Relaxed structures from a DFT study of these cases:
- a 2-atom Ti cluster on bare wurtzite ZnO(10-10)
- a single Ti adatom on bare wurtzite ZnO(10-10)
- a 3-atom Ti cluster on bare wurtzite ZnO(10-10)

They can include metastable forms and reference structures, such as a clean host or a free molecule. Learned potentials proposed many of the starting structures, and made any amorphous part.

A slab (O64TiZn64), relaxed in r2SCAN+rVV10 with the first 64 atoms held:
129
Lattice="12.9027 0 0 0 10.3924 0 0 0 27.8" pbc="T T F"
O 1.607 1.972 2
O 4.833 1.972 2
O 8.059 1.972 2
O 11.284 1.972 2
O 1.607 7.168 2
O 4.833 7.168 2
O 8.059 7.168 2
O 11.284 7.168 2
Zn 1.607 0.163 2.344
Zn 4.833 0.163 2.344
Zn 8.059 0.163 2.344
Zn 11.284 0.163 2.344
Zn 1.607 5.359 2.344
Zn 4.833 5.359 2.344
Zn 8.059 5.359 2.344
Zn 11.284 5.359 2.344
Zn 3.22 2.578 2.815
Zn 6.446 2.578 2.815
Zn 9.671 2.578 2.815
Zn 12.897 2.578 2.815
Zn 3.22 7.774 2.815
Zn 6.446 7.774 2.815
Zn 9.671 7.774 2.815
Zn 12.897 7.774 2.815
O 3.22 4.541 2.964
O 6.446 4.541 2.964
O 9.671 4.541 2.964
O 12.897 4.541 2.964
O 3.22 9.737 2.964
O 6.446 9.737 2.964
O 9.671 9.737 2.964
O 12.897 9.737 2.964
O 3.22 1.941 4.765
O 6.446 1.941 4.765
O 9.671 1.941 4.765
O 12.897 1.941 4.765
O 3.22 7.137 4.765
O 6.446 7.137 4.765
O 9.671 7.137 4.765
O 12.897 7.137 4.765
Zn 3.22 5.179 4.878
Zn 6.446 5.179 4.878
Zn 9.671 5.179 4.878
Zn 12.897 5.179 4.878
Zn 3.22 10.376 4.878
Zn 6.446 10.376 4.878
Zn 9.671 10.376 4.878
Zn 12.897 10.376 4.878
Zn 1.607 2.556 5.675
Zn 4.833 2.556 5.675
Zn 8.059 2.556 5.675
Zn 11.284 2.556 5.675
Zn 1.607 7.752 5.675
Zn 4.833 7.752 5.675
Zn 8.059 7.752 5.675
Zn 11.284 7.752 5.675
O 1.607 4.53 5.758
O 4.833 4.53 5.758
O 8.059 4.53 5.758
O 11.284 4.53 5.758
O 1.607 9.726 5.758
O 4.833 9.726 5.758
O 8.059 9.726 5.758
O 11.284 9.726 5.758
O 8.027 7.114 7.519
O 11.281 7.11 7.546
O 1.608 1.933 7.565
O 4.834 1.931 7.566
O 8.05 1.946 7.563
O 11.302 1.95 7.558
Zn 11.281 5.141 7.646
Zn 4.834 5.172 7.637
Zn 8.073 5.157 7.631
O 1.581 7.137 7.594
O 4.864 7.146 7.599
Zn 4.823 10.338 7.644
Zn 8.05 10.366 7.627
Zn 11.326 10.372 7.606
Zn 1.594 5.159 7.652
Zn 1.607 10.341 7.654
Zn 9.652 7.831 8.326
Zn 9.678 2.54 8.441
Zn 3.219 2.582 8.449
Zn 6.439 2.577 8.449
Zn 0.007 2.588 8.462
Zn 3.22 7.768 8.456
Zn 6.501 7.768 8.533
Zn 12.846 7.757 8.513
O 6.451 9.733 8.53
O 12.895 9.717 8.53
O 9.691 9.774 8.478
O 3.225 4.545 8.552
O 6.458 4.542 8.561
O 9.662 4.498 8.559
O 12.887 4.55 8.59
O 3.219 9.727 8.561
O 9.473 7.125 10.12
O 3.226 1.932 10.367
O 6.466 1.896 10.37
O 9.699 1.85 10.36
O 12.864 1.861 10.357
Zn 6.451 5.241 10.432
Zn 9.696 5.215 10.444
O 3.214 7.148 10.4
Zn 6.48 10.304 10.449
Zn 10.002 10.277 10.413
Zn 3.208 5.166 10.509
O 6.605 7.213 10.478
O 12.75 7.206 10.471
Zn 3.172 10.345 10.518
Zn 12.634 10.26 10.497
Zn 12.855 5.236 10.555
Zn 1.571 2.709 10.948
Zn 8.097 2.685 10.947
Zn 4.848 2.75 10.954
Zn 11.292 2.756 10.951
Zn 4.885 7.907 10.999
Zn 1.562 7.957 10.952
O 8.21 9.646 11.093
O 1.469 9.789 11.225
O 1.58 4.532 11.272
O 11.237 4.55 11.319
O 4.869 4.573 11.278
Zn 11.241 8.242 11.265
O 4.843 9.747 11.266
O 8.063 4.514 11.362
Ti 8.455 7.883 11.476
O 9.832 7.855 12.555
Zn 7.636 5.721 13.002

A slab (O64TiZn64), relaxed in PBEsol with the first 64 atoms held:
129
Lattice="12.9027 0 0 0 10.3924 0 0 0 27.8" pbc="T T F"
O 1.607 1.972 2
O 4.833 1.972 2
O 8.059 1.972 2
O 11.284 1.972 2
O 1.607 7.168 2
O 4.833 7.168 2
O 8.059 7.168 2
O 11.284 7.168 2
Zn 1.607 0.163 2.344
Zn 4.833 0.163 2.344
Zn 8.059 0.163 2.344
Zn 11.284 0.163 2.344
Zn 1.607 5.359 2.344
Zn 4.833 5.359 2.344
Zn 8.059 5.359 2.344
Zn 11.284 5.359 2.344
Zn 3.22 2.578 2.815
Zn 6.446 2.578 2.815
Zn 9.671 2.578 2.815
Zn 12.897 2.578 2.815
Zn 3.22 7.774 2.815
Zn 6.446 7.774 2.815
Zn 9.671 7.774 2.815
Zn 12.897 7.774 2.815
O 3.22 4.541 2.964
O 6.446 4.541 2.964
O 9.671 4.541 2.964
O 12.897 4.541 2.964
O 3.22 9.737 2.964
O 6.446 9.737 2.964
O 9.671 9.737 2.964
O 12.897 9.737 2.964
O 3.22 1.941 4.765
O 6.446 1.941 4.765
O 9.671 1.941 4.765
O 12.897 1.941 4.765
O 3.22 7.137 4.765
O 6.446 7.137 4.765
O 9.671 7.137 4.765
O 12.897 7.137 4.765
Zn 3.22 5.179 4.878
Zn 6.446 5.179 4.878
Zn 9.671 5.179 4.878
Zn 12.897 5.179 4.878
Zn 3.22 10.376 4.878
Zn 6.446 10.376 4.878
Zn 9.671 10.376 4.878
Zn 12.897 10.376 4.878
Zn 1.607 2.556 5.675
Zn 4.833 2.556 5.675
Zn 8.059 2.556 5.675
Zn 11.284 2.556 5.675
Zn 1.607 7.752 5.675
Zn 4.833 7.752 5.675
Zn 8.059 7.752 5.675
Zn 11.284 7.752 5.675
O 1.607 4.53 5.758
O 4.833 4.53 5.758
O 8.059 4.53 5.758
O 11.284 4.53 5.758
O 1.607 9.726 5.758
O 4.833 9.726 5.758
O 8.059 9.726 5.758
O 11.284 9.726 5.758
O 8.023 7.114 7.524
O 11.287 7.109 7.548
O 1.608 1.935 7.57
O 4.834 1.932 7.57
O 8.05 1.947 7.569
O 11.301 1.952 7.564
Zn 4.833 5.171 7.643
Zn 8.069 5.155 7.637
O 1.581 7.138 7.598
O 4.862 7.147 7.603
Zn 4.823 10.338 7.649
Zn 8.047 10.365 7.631
Zn 11.324 10.372 7.611
Zn 11.283 5.14 7.65
Zn 1.597 5.159 7.657
Zn 1.61 10.342 7.657
Zn 9.654 7.827 8.328
Zn 9.678 2.545 8.452
Zn 0.006 2.588 8.472
Zn 3.22 2.582 8.459
Zn 6.439 2.579 8.462
Zn 3.219 7.769 8.466
Zn 6.498 7.765 8.547
Zn 12.848 7.76 8.524
O 6.45 9.732 8.541
O 12.897 9.721 8.537
O 9.69 9.769 8.482
O 3.225 4.546 8.566
O 6.455 4.547 8.579
O 9.663 4.504 8.569
O 12.889 4.551 8.6
O 3.219 9.731 8.575
O 9.481 7.127 10.126
O 9.704 1.848 10.376
O 3.225 1.932 10.384
O 6.462 1.892 10.384
O 12.865 1.863 10.375
O 3.21 7.148 10.414
Zn 9.998 10.277 10.417
Zn 3.209 5.167 10.528
Zn 6.452 5.242 10.461
Zn 9.692 5.215 10.46
O 6.604 7.214 10.5
O 12.748 7.211 10.487
Zn 3.169 10.346 10.539
Zn 6.473 10.3 10.465
Zn 12.64 10.263 10.504
Zn 12.857 5.24 10.569
Zn 1.572 2.73 10.944
Zn 8.096 2.687 10.949
Zn 11.293 2.773 10.949
Zn 4.848 2.766 10.953
Zn 4.883 7.92 10.994
Zn 1.56 7.971 10.954
O 8.208 9.656 11.111
O 1.579 4.545 11.302
O 4.866 4.582 11.313
O 11.238 4.562 11.341
Zn 11.242 8.257 11.278
O 1.468 9.797 11.258
O 4.838 9.754 11.297
O 8.067 4.511 11.387
Ti 8.469 7.892 11.475
O 9.834 7.865 12.571
Zn 7.67 5.754 13.011

A slab (O64TiZn64), relaxed in rev-vdW-DF2 with the first 64 atoms held:
129
Lattice="12.9027 0 0 0 10.3924 0 0 0 27.8" pbc="T T F"
O 1.607 1.972 2
O 4.833 1.972 2
O 8.059 1.972 2
O 11.284 1.972 2
O 1.607 7.168 2
O 4.833 7.168 2
O 8.059 7.168 2
O 11.284 7.168 2
Zn 1.607 0.163 2.344
Zn 4.833 0.163 2.344
Zn 8.059 0.163 2.344
Zn 11.284 0.163 2.344
Zn 1.607 5.359 2.344
Zn 4.833 5.359 2.344
Zn 8.059 5.359 2.344
Zn 11.284 5.359 2.344
Zn 3.22 2.578 2.815
Zn 6.446 2.578 2.815
Zn 9.671 2.578 2.815
Zn 12.897 2.578 2.815
Zn 3.22 7.774 2.815
Zn 6.446 7.774 2.815
Zn 9.671 7.774 2.815
Zn 12.897 7.774 2.815
O 3.22 4.541 2.964
O 6.446 4.541 2.964
O 9.671 4.541 2.964
O 12.897 4.541 2.964
O 3.22 9.737 2.964
O 6.446 9.737 2.964
O 9.671 9.737 2.964
O 12.897 9.737 2.964
O 3.22 1.941 4.765
O 6.446 1.941 4.765
O 9.671 1.941 4.765
O 12.897 1.941 4.765
O 3.22 7.137 4.765
O 6.446 7.137 4.765
O 9.671 7.137 4.765
O 12.897 7.137 4.765
Zn 3.22 5.179 4.878
Zn 6.446 5.179 4.878
Zn 9.671 5.179 4.878
Zn 12.897 5.179 4.878
Zn 3.22 10.376 4.878
Zn 6.446 10.376 4.878
Zn 9.671 10.376 4.878
Zn 12.897 10.376 4.878
Zn 1.607 2.556 5.675
Zn 4.833 2.556 5.675
Zn 8.059 2.556 5.675
Zn 11.284 2.556 5.675
Zn 1.607 7.752 5.675
Zn 4.833 7.752 5.675
Zn 8.059 7.752 5.675
Zn 11.284 7.752 5.675
O 1.607 4.53 5.758
O 4.833 4.53 5.758
O 8.059 4.53 5.758
O 11.284 4.53 5.758
O 1.607 9.726 5.758
O 4.833 9.726 5.758
O 8.059 9.726 5.758
O 11.284 9.726 5.758
O 8.02 7.115 7.545
O 1.607 1.936 7.591
O 4.834 1.931 7.591
O 8.051 1.948 7.589
O 11.301 1.954 7.585
O 1.583 7.139 7.619
O 4.86 7.148 7.627
O 11.29 7.111 7.569
Zn 11.328 10.363 7.634
Zn 1.596 5.149 7.683
Zn 8.07 5.143 7.661
Zn 11.287 5.129 7.676
Zn 4.829 5.162 7.667
Zn 1.607 10.333 7.684
Zn 4.822 10.327 7.673
Zn 8.048 10.356 7.656
Zn 9.654 7.817 8.375
Zn 9.677 2.534 8.51
Zn 0.005 2.573 8.532
Zn 3.22 2.569 8.515
Zn 6.439 2.565 8.517
Zn 3.219 7.759 8.525
O 9.693 9.773 8.542
O 3.223 4.546 8.626
O 6.452 4.546 8.631
O 9.666 4.506 8.626
Zn 6.495 7.748 8.604
Zn 12.851 7.75 8.577
O 3.218 9.733 8.637
O 6.45 9.729 8.601
O 12.895 9.723 8.606
O 12.891 4.551 8.663
O 9.465 7.136 10.191
O 9.698 1.849 10.451
O 3.225 1.931 10.456
O 6.469 1.895 10.458
O 12.86 1.86 10.453
Zn 6.454 5.217 10.534
Zn 9.69 5.21 10.54
O 3.215 7.147 10.491
Zn 6.472 10.295 10.539
Zn 9.998 10.266 10.499
Zn 3.208 5.155 10.608
O 6.604 7.205 10.584
O 12.747 7.209 10.559
Zn 3.169 10.337 10.62
Zn 12.636 10.251 10.601
Zn 12.858 5.231 10.654
Zn 1.571 2.705 11.09
Zn 4.85 2.742 11.098
Zn 8.097 2.694 11.091
Zn 11.288 2.759 11.09
Zn 1.562 7.948 11.099
Zn 4.883 7.902 11.149
O 8.208 9.632 11.213
O 1.58 4.538 11.424
O 4.866 4.576 11.427
Zn 11.235 8.235 11.411
O 1.469 9.791 11.383
O 4.842 9.754 11.416
O 8.066 4.535 11.493
O 11.236 4.563 11.458
Ti 8.437 7.856 11.559
O 9.796 7.785 12.678
Zn 7.573 5.746 13.255

A slab (O64Ti2Zn64, net moment 1.2 μB), relaxed in r2SCAN+rVV10 with the first 64 atoms held:
130
Lattice="12.9027 0 0 0 10.3924 0 0 0 27.8" pbc="T T F"
O 1.607 1.972 2
O 4.833 1.972 2
O 8.059 1.972 2
O 11.284 1.972 2
O 1.607 7.168 2
O 4.833 7.168 2
O 8.059 7.168 2
O 11.284 7.168 2
Zn 1.607 0.163 2.344
Zn 4.833 0.163 2.344
Zn 8.059 0.163 2.344
Zn 11.284 0.163 2.344
Zn 1.607 5.359 2.344
Zn 4.833 5.359 2.344
Zn 8.059 5.359 2.344
Zn 11.284 5.359 2.344
Zn 3.22 2.578 2.815
Zn 6.446 2.578 2.815
Zn 9.671 2.578 2.815
Zn 12.897 2.578 2.815
Zn 3.22 7.774 2.815
Zn 6.446 7.774 2.815
Zn 9.671 7.774 2.815
Zn 12.897 7.774 2.815
O 3.22 4.541 2.964
O 6.446 4.541 2.964
O 9.671 4.541 2.964
O 12.897 4.541 2.964
O 3.22 9.737 2.964
O 6.446 9.737 2.964
O 9.671 9.737 2.964
O 12.897 9.737 2.964
O 3.22 1.941 4.765
O 6.446 1.941 4.765
O 9.671 1.941 4.765
O 12.897 1.941 4.765
O 3.22 7.137 4.765
O 6.446 7.137 4.765
O 9.671 7.137 4.765
O 12.897 7.137 4.765
Zn 3.22 5.179 4.878
Zn 6.446 5.179 4.878
Zn 9.671 5.179 4.878
Zn 12.897 5.179 4.878
Zn 3.22 10.376 4.878
Zn 6.446 10.376 4.878
Zn 9.671 10.376 4.878
Zn 12.897 10.376 4.878
Zn 1.607 2.556 5.675
Zn 4.833 2.556 5.675
Zn 8.059 2.556 5.675
Zn 11.284 2.556 5.675
Zn 1.607 7.752 5.675
Zn 4.833 7.752 5.675
Zn 8.059 7.752 5.675
Zn 11.284 7.752 5.675
O 1.607 4.53 5.758
O 4.833 4.53 5.758
O 8.059 4.53 5.758
O 11.284 4.53 5.758
O 1.607 9.726 5.758
O 4.833 9.726 5.758
O 8.059 9.726 5.758
O 11.284 9.726 5.758
O 1.588 1.938 7.611
O 4.854 1.918 7.576
O 8.038 1.923 7.564
O 11.313 1.925 7.558
Zn 1.619 5.165 7.627
Zn 4.816 5.189 7.608
Zn 8.011 5.209 7.592
Zn 11.32 5.213 7.602
O 1.604 7.146 7.598
O 4.856 7.163 7.596
O 8.037 7.169 7.569
O 11.285 7.179 7.595
Zn 1.622 10.345 7.643
Zn 4.846 10.329 7.643
Zn 8.024 10.342 7.614
Zn 11.293 10.342 7.617
Zn 9.671 2.694 8.229
Zn 3.236 2.571 8.431
Zn 6.454 2.604 8.465
Zn 12.878 2.584 8.48
O 3.226 4.54 8.549
O 6.432 4.562 8.524
O 9.662 4.619 8.466
Zn 9.639 7.746 8.486
Zn 3.231 7.778 8.473
Zn 6.468 7.762 8.542
Zn 12.9 7.819 8.474
O 9.651 9.727 8.538
O 12.898 4.537 8.557
O 3.233 9.742 8.596
O 6.464 9.742 8.647
O 12.892 9.786 8.607
O 9.833 2.136 10.124
Zn 9.689 0.015 10.33
O 3.275 1.981 10.395
O 6.397 2.119 10.428
Zn 9.547 5.142 10.358
Zn 0.075 5.221 10.424
O 6.486 6.988 10.424
O 3.274 7.091 10.413
O 9.6 7.084 10.392
O 12.857 7.174 10.426
Zn 3.266 0.006 10.533
Zn 6.378 0.109 10.489
Zn 6.259 5.028 10.467
Zn 3.401 5.123 10.503
Zn -0.001 10.361 10.539
O 12.785 2.006 10.607
Zn 4.788 3.122 10.883
Zn 1.642 2.766 10.969
Zn 1.646 7.935 10.982
Zn 4.912 7.933 10.992
Zn 11.195 7.967 10.995
O 11.262 4.46 11.121
O 7.995 4.257 11.151
Ti 8.196 2.407 11.308
Ti 11.131 2.698 11.317
O 1.678 4.599 11.264
O 1.627 9.763 11.315
O 11.208 9.814 11.322
O 8.113 0.4 11.409
O 4.88 9.737 11.354
Zn 8.005 7.586 11.508
O 10.014 2.368 12.703
Zn 8.426 9.372 12.961
Zn 9.607 0.832 13.796

A slab (O64Ti2Zn64, net moment 1.1 μB), relaxed in PBEsol with the first 64 atoms held:
130
Lattice="12.9027 0 0 0 10.3924 0 0 0 27.8" pbc="T T F"
O 1.607 1.972 2
O 4.833 1.972 2
O 8.059 1.972 2
O 11.284 1.972 2
O 1.607 7.168 2
O 4.833 7.168 2
O 8.059 7.168 2
O 11.284 7.168 2
Zn 1.607 0.163 2.344
Zn 4.833 0.163 2.344
Zn 8.059 0.163 2.344
Zn 11.284 0.163 2.344
Zn 1.607 5.359 2.344
Zn 4.833 5.359 2.344
Zn 8.059 5.359 2.344
Zn 11.284 5.359 2.344
Zn 3.22 2.578 2.815
Zn 6.446 2.578 2.815
Zn 9.671 2.578 2.815
Zn 12.897 2.578 2.815
Zn 3.22 7.774 2.815
Zn 6.446 7.774 2.815
Zn 9.671 7.774 2.815
Zn 12.897 7.774 2.815
O 3.22 4.541 2.964
O 6.446 4.541 2.964
O 9.671 4.541 2.964
O 12.897 4.541 2.964
O 3.22 9.737 2.964
O 6.446 9.737 2.964
O 9.671 9.737 2.964
O 12.897 9.737 2.964
O 3.22 1.941 4.765
O 6.446 1.941 4.765
O 9.671 1.941 4.765
O 12.897 1.941 4.765
O 3.22 7.137 4.765
O 6.446 7.137 4.765
O 9.671 7.137 4.765
O 12.897 7.137 4.765
Zn 3.22 5.179 4.878
Zn 6.446 5.179 4.878
Zn 9.671 5.179 4.878
Zn 12.897 5.179 4.878
Zn 3.22 10.376 4.878
Zn 6.446 10.376 4.878
Zn 9.671 10.376 4.878
Zn 12.897 10.376 4.878
Zn 1.607 2.556 5.675
Zn 4.833 2.556 5.675
Zn 8.059 2.556 5.675
Zn 11.284 2.556 5.675
Zn 1.607 7.752 5.675
Zn 4.833 7.752 5.675
Zn 8.059 7.752 5.675
Zn 11.284 7.752 5.675
O 1.607 4.53 5.758
O 4.833 4.53 5.758
O 8.059 4.53 5.758
O 11.284 4.53 5.758
O 1.607 9.726 5.758
O 4.833 9.726 5.758
O 8.059 9.726 5.758
O 11.284 9.726 5.758
O 1.587 1.937 7.618
O 4.858 1.92 7.585
O 8.033 1.921 7.564
O 11.318 1.922 7.561
Zn 1.617 5.163 7.63
Zn 4.816 5.185 7.612
Zn 8.013 5.212 7.593
Zn 11.323 5.212 7.605
O 1.604 7.145 7.602
O 4.856 7.162 7.6
O 8.036 7.173 7.578
O 11.286 7.178 7.6
Zn 1.62 10.343 7.648
Zn 4.845 10.331 7.648
Zn 8.02 10.34 7.619
Zn 11.291 10.337 7.624
Zn 9.671 2.694 8.213
Zn 3.237 2.568 8.444
Zn 6.458 2.603 8.487
Zn 12.878 2.585 8.496
O 6.435 4.563 8.526
O 9.663 4.617 8.473
Zn 9.641 7.742 8.497
Zn -0.001 7.815 8.486
Zn 3.231 7.776 8.482
O 3.223 4.539 8.555
O 12.897 4.539 8.572
Zn 6.463 7.766 8.552
O 3.231 9.742 8.605
O 9.647 9.725 8.554
O 12.889 9.783 8.62
O 6.462 9.746 8.664
O 9.825 2.133 10.111
O 3.275 1.976 10.414
Zn 9.553 5.129 10.369
Zn 0.085 5.21 10.445
O 6.484 6.986 10.446
O 3.274 7.083 10.43
O 9.607 7.072 10.41
O 12.86 7.163 10.444
Zn 9.679 10.391 10.352
Zn 3.262 0.002 10.547
Zn 6.375 0.129 10.51
O 6.436 2.128 10.454
Zn 6.261 5.025 10.469
Zn 3.399 5.114 10.511
O 12.774 2.003 10.631
Zn 12.897 10.366 10.553
Zn 4.803 3.115 10.876
Zn 1.634 2.766 10.967
Zn 1.647 7.947 10.975
Zn 4.908 7.946 10.985
Zn 11.201 7.974 10.991
O 7.992 4.24 11.157
O 11.266 4.456 11.151
Ti 8.281 2.412 11.322
Ti 11.107 2.701 11.343
O 1.683 4.594 11.297
O 1.622 9.768 11.339
O 8.111 0.422 11.442
O 4.88 9.745 11.376
O 11.204 9.816 11.352
Zn 8.008 7.605 11.5
O 9.884 2.393 12.697
Zn 8.443 9.364 12.977
Zn 9.555 0.852 13.838

A slab (O64Ti2Zn64, net moment 1 μB), relaxed in rev-vdW-DF2 with the first 64 atoms held:
130
Lattice="12.9027 0 0 0 10.3924 0 0 0 27.8" pbc="T T F"
O 1.607 1.972 2
O 4.833 1.972 2
O 8.059 1.972 2
O 11.284 1.972 2
O 1.607 7.168 2
O 4.833 7.168 2
O 8.059 7.168 2
O 11.284 7.168 2
Zn 1.607 0.163 2.344
Zn 4.833 0.163 2.344
Zn 8.059 0.163 2.344
Zn 11.284 0.163 2.344
Zn 1.607 5.359 2.344
Zn 4.833 5.359 2.344
Zn 8.059 5.359 2.344
Zn 11.284 5.359 2.344
Zn 3.22 2.578 2.815
Zn 6.446 2.578 2.815
Zn 9.671 2.578 2.815
Zn 12.897 2.578 2.815
Zn 3.22 7.774 2.815
Zn 6.446 7.774 2.815
Zn 9.671 7.774 2.815
Zn 12.897 7.774 2.815
O 3.22 4.541 2.964
O 6.446 4.541 2.964
O 9.671 4.541 2.964
O 12.897 4.541 2.964
O 3.22 9.737 2.964
O 6.446 9.737 2.964
O 9.671 9.737 2.964
O 12.897 9.737 2.964
O 3.22 1.941 4.765
O 6.446 1.941 4.765
O 9.671 1.941 4.765
O 12.897 1.941 4.765
O 3.22 7.137 4.765
O 6.446 7.137 4.765
O 9.671 7.137 4.765
O 12.897 7.137 4.765
Zn 3.22 5.179 4.878
Zn 6.446 5.179 4.878
Zn 9.671 5.179 4.878
Zn 12.897 5.179 4.878
Zn 3.22 10.376 4.878
Zn 6.446 10.376 4.878
Zn 9.671 10.376 4.878
Zn 12.897 10.376 4.878
Zn 1.607 2.556 5.675
Zn 4.833 2.556 5.675
Zn 8.059 2.556 5.675
Zn 11.284 2.556 5.675
Zn 1.607 7.752 5.675
Zn 4.833 7.752 5.675
Zn 8.059 7.752 5.675
Zn 11.284 7.752 5.675
O 1.607 4.53 5.758
O 4.833 4.53 5.758
O 8.059 4.53 5.758
O 11.284 4.53 5.758
O 1.607 9.726 5.758
O 4.833 9.726 5.758
O 8.059 9.726 5.758
O 11.284 9.726 5.758
O 1.589 1.935 7.637
O 4.854 1.919 7.605
O 8.035 1.921 7.583
O 11.316 1.921 7.583
Zn 4.814 5.174 7.638
Zn 8.011 5.198 7.619
Zn 11.324 5.2 7.632
O 1.605 7.144 7.622
O 4.856 7.162 7.623
O 8.037 7.171 7.598
O 11.286 7.178 7.622
Zn 8.021 10.328 7.643
Zn 11.296 10.325 7.649
Zn 1.62 5.152 7.657
Zn 1.622 10.331 7.676
Zn 4.842 10.319 7.674
Zn 9.671 2.675 8.288
Zn 3.235 2.554 8.506
Zn 6.457 2.591 8.532
Zn 12.88 2.566 8.549
O 9.662 4.614 8.532
Zn 0.001 7.801 8.543
Zn 3.231 7.76 8.544
O 3.225 4.538 8.621
O 12.899 4.532 8.628
O 6.433 4.563 8.591
Zn 6.465 7.745 8.613
Zn 9.64 7.728 8.555
O 9.65 9.725 8.605
O 3.232 9.739 8.67
O 6.461 9.739 8.714
O 12.892 9.783 8.681
O 9.822 2.127 10.206
Zn 9.547 5.127 10.443
Zn 9.679 10.361 10.426
O 3.274 1.97 10.489
O 6.449 2.107 10.516
Zn 0.089 5.186 10.522
O 6.49 6.992 10.53
O 3.274 7.078 10.508
O 9.592 7.084 10.492
O 12.867 7.151 10.513
Zn 6.388 0.092 10.58
Zn 6.263 5.018 10.558
Zn 3.398 5.098 10.601
Zn 12.894 10.345 10.638
Zn 3.265 10.38 10.634
O 12.767 1.992 10.717
Zn 4.814 3.091 11.017
Zn 1.634 2.73 11.133
Zn 1.647 7.92 11.136
Zn 4.905 7.927 11.133
Zn 11.209 7.935 11.133
O 7.995 4.23 11.268
O 11.26 4.45 11.255
Ti 8.254 2.385 11.429
Ti 11.105 2.685 11.449
O 1.683 4.58 11.421
O 4.888 9.744 11.5
O 1.623 9.761 11.462
O 11.199 9.795 11.461
O 8.117 0.371 11.55
Zn 8.009 7.567 11.659
O 9.914 2.365 12.818
Zn 8.414 9.348 13.159
Zn 9.548 0.861 14.049

A slab (O64Ti3Zn64, net moment 0.5 μB), relaxed in r2SCAN+rVV10 with the first 64 atoms held:
131
Lattice="12.9027 0 0 0 10.3924 0 0 0 27.8" pbc="T T F"
O 1.607 1.972 2
O 4.833 1.972 2
O 8.059 1.972 2
O 11.284 1.972 2
O 1.607 7.168 2
O 4.833 7.168 2
O 8.059 7.168 2
O 11.284 7.168 2
Zn 1.607 0.163 2.344
Zn 4.833 0.163 2.344
Zn 8.059 0.163 2.344
Zn 11.284 0.163 2.344
Zn 1.607 5.359 2.344
Zn 4.833 5.359 2.344
Zn 8.059 5.359 2.344
Zn 11.284 5.359 2.344
Zn 3.22 2.578 2.815
Zn 6.446 2.578 2.815
Zn 9.671 2.578 2.815
Zn 12.897 2.578 2.815
Zn 3.22 7.774 2.815
Zn 6.446 7.774 2.815
Zn 9.671 7.774 2.815
Zn 12.897 7.774 2.815
O 3.22 4.541 2.964
O 6.446 4.541 2.964
O 9.671 4.541 2.964
O 12.897 4.541 2.964
O 3.22 9.737 2.964
O 6.446 9.737 2.964
O 9.671 9.737 2.964
O 12.897 9.737 2.964
O 3.22 1.941 4.765
O 6.446 1.941 4.765
O 9.671 1.941 4.765
O 12.897 1.941 4.765
O 3.22 7.137 4.765
O 6.446 7.137 4.765
O 9.671 7.137 4.765
O 12.897 7.137 4.765
Zn 3.22 5.179 4.878
Zn 6.446 5.179 4.878
Zn 9.671 5.179 4.878
Zn 12.897 5.179 4.878
Zn 3.22 10.376 4.878
Zn 6.446 10.376 4.878
Zn 9.671 10.376 4.878
Zn 12.897 10.376 4.878
Zn 1.607 2.556 5.675
Zn 4.833 2.556 5.675
Zn 8.059 2.556 5.675
Zn 11.284 2.556 5.675
Zn 1.607 7.752 5.675
Zn 4.833 7.752 5.675
Zn 8.059 7.752 5.675
Zn 11.284 7.752 5.675
O 1.607 4.53 5.758
O 4.833 4.53 5.758
O 8.059 4.53 5.758
O 11.284 4.53 5.758
O 1.607 9.726 5.758
O 4.833 9.726 5.758
O 8.059 9.726 5.758
O 11.284 9.726 5.758
O 1.61 1.907 7.581
O 4.852 1.924 7.578
O 8.053 1.916 7.566
O 11.284 1.933 7.578
Zn 1.635 5.194 7.611
Zn 4.831 5.175 7.608
Zn 8.017 5.218 7.592
Zn 11.308 5.204 7.602
O 4.85 7.146 7.594
O 1.597 7.168 7.6
O 8.069 7.175 7.578
O 11.283 7.165 7.571
Zn 4.826 10.33 7.644
Zn 8.063 10.327 7.618
Zn 11.279 10.348 7.628
Zn 1.589 10.314 7.661
Zn 9.662 2.667 8.314
Zn 0.003 2.602 8.397
Zn 3.228 2.569 8.42
Zn 6.458 2.586 8.422
O 0.014 4.546 8.509
O 9.652 4.604 8.47
Zn 3.229 7.781 8.47
Zn 6.47 7.776 8.495
Zn 9.687 7.766 8.511
Zn 12.867 7.797 8.495
O 3.231 4.54 8.551
O 6.446 4.542 8.551
O 3.216 9.741 8.602
O 6.453 9.742 8.566
O 9.685 9.747 8.597
O 12.848 9.769 8.658
O 9.584 2.278 10.288
Zn 9.582 5.154 10.348
O 0.007 2.014 10.393
O 3.331 1.973 10.385
O 6.478 2.022 10.448
Zn 0.105 5.157 10.395
O 3.269 7.121 10.429
O 6.494 7.056 10.413
O 9.656 7.094 10.381
O 12.87 7.111 10.381
Zn 9.246 10.233 10.444
Zn 6.203 5.118 10.469
Zn 3.397 5.152 10.483
Zn 6.711 10.303 10.5
Zn 3.299 10.389 10.537
Zn 12.812 10.368 10.551
Zn 4.822 3.109 10.854
Zn 1.705 2.759 10.962
O 11.277 4.377 11.03
Zn 1.601 7.944 10.973
Zn 4.896 7.991 10.965
O 7.96 4.379 11.218
Ti 8.049 2.588 11.291
Ti 11.311 2.581 11.253
O 1.714 4.586 11.266
Zn 8.063 7.883 11.282
O 1.585 9.786 11.28
O 5.006 9.807 11.255
O 10.945 0.3 11.467
Zn 11.279 7.467 11.469
O 8.451 1.858 12.922
Ti 10.129 1.109 13.075
O 11.393 2.389 13.089
Zn 11.037 8.937 13.296
Zn 8.607 8.889 13.398
